Relaxed crystal structures

RbMoSbO6 (Imma), relaxed in r2SCAN:
{"group": "Imma", "cell": {"a": 7.284, "b": 7.201, "c": 10.319}, "sites": [["Rb", "4e", 0, 0.25, 0.6329], ["Sb", "4a", 0, 0, 0], ["Mo", "4c", 0.25, 0.25, 0.25], ["O", "4e", 0, 0.25, 0.9257], ["O", "4e", 0, 0.25, 0.3062], ["O", "16j", 0.1931, 0.0631, 0.1272]]}

NaNdMo2O8 (I-4), relaxed in r2SCAN:
{"group": "I-4", "cell": {"a": 5.285, "c": 11.49}, "sites": [["Na", "2a", 0, 0, 0], ["Nd", "2c", 0, 0.5, 0.25], ["Mo", "2b", 0, 0, 0.5], ["Mo", "2d", 0, 0.5, 0.75], ["O", "8g", 0.1435, 0.2381, 0.4133], ["O", "8g", 0.1518, 0.7411, 0.8319]]}
